Relaxed structures from a DFT study of XeF2 adsorbed on Ru(0001), with a full layer of H in fcc hollows

They can include metastable forms and reference structures, such as a clean host or a free molecule. Learned potentials proposed many of the starting structures, and made any amorphous part.

A slab (H16Ru64), relaxed in r2SCAN+rVV10 with the first 32 atoms held:
80
Lattice="10.788 0 0 -5.394 9.3427 0 0 0 24" pbc="T T F"
Ru 0 1.557 5
Ru 2.697 1.557 5
Ru 5.394 1.557 5
Ru 8.091 1.557 5
Ru -1.349 3.893 5
Ru 1.349 3.893 5
Ru 4.045 3.893 5
Ru 6.743 3.893 5
Ru -2.697 6.229 5
Ru 0 6.229 5
Ru 2.697 6.229 5
Ru 5.394 6.229 5
Ru -4.045 8.564 5
Ru -1.349 8.564 5
Ru 1.349 8.564 5
Ru 4.045 8.564 5
Ru 1.349 0.779 7.126
Ru 4.045 0.779 7.126
Ru 6.743 0.779 7.126
Ru 9.44 0.779 7.126
Ru 0 3.114 7.126
Ru 2.697 3.114 7.126
Ru 5.394 3.114 7.126
Ru 8.091 3.114 7.126
Ru -1.349 5.45 7.126
Ru 1.349 5.45 7.126
Ru 4.045 5.45 7.126
Ru 6.743 5.45 7.126
Ru -2.697 7.786 7.126
Ru 0 7.786 7.126
Ru 2.697 7.786 7.126
Ru 5.394 7.786 7.126
Ru 0.005 1.554 9.232
Ru 2.702 1.555 9.232
Ru 5.399 1.554 9.232
Ru 8.096 1.555 9.232
Ru -1.344 3.89 9.232
Ru 1.354 3.89 9.232
Ru 4.051 3.89 9.232
Ru 6.748 3.89 9.232
Ru -2.692 6.226 9.232
Ru 0.005 6.226 9.232
Ru 2.702 6.226 9.232
Ru 5.399 6.226 9.232
Ru -4.04 8.562 9.232
Ru -1.343 8.561 9.232
Ru 1.354 8.562 9.232
Ru 4.05 8.561 9.232
Ru 1.356 0.775 11.337
Ru 4.053 0.774 11.337
Ru 6.75 0.775 11.337
Ru 9.447 0.774 11.337
Ru 0.008 3.11 11.337
Ru 2.705 3.11 11.337
Ru 5.402 3.11 11.337
Ru 8.099 3.11 11.337
Ru -1.341 5.446 11.337
Ru 1.356 5.446 11.337
Ru 4.053 5.446 11.337
Ru 6.75 5.446 11.337
Ru -2.689 7.781 11.337
Ru 0.007 7.781 11.337
Ru 2.705 7.781 11.337
Ru 5.401 7.781 11.337
H -1.338 2.33 12.373
H 1.359 2.33 12.373
H 4.056 2.33 12.372
H 6.753 2.33 12.373
H -2.687 4.666 12.372
H 0.01 4.665 12.373
H 2.707 4.666 12.372
H 5.404 4.665 12.373
H -4.035 7.002 12.372
H -1.338 7.001 12.373
H 1.359 7.002 12.372
H 4.056 7.001 12.373
H -5.384 9.337 12.372
H -2.687 9.337 12.373
H 0.01 9.337 12.373
H 2.707 9.337 12.373
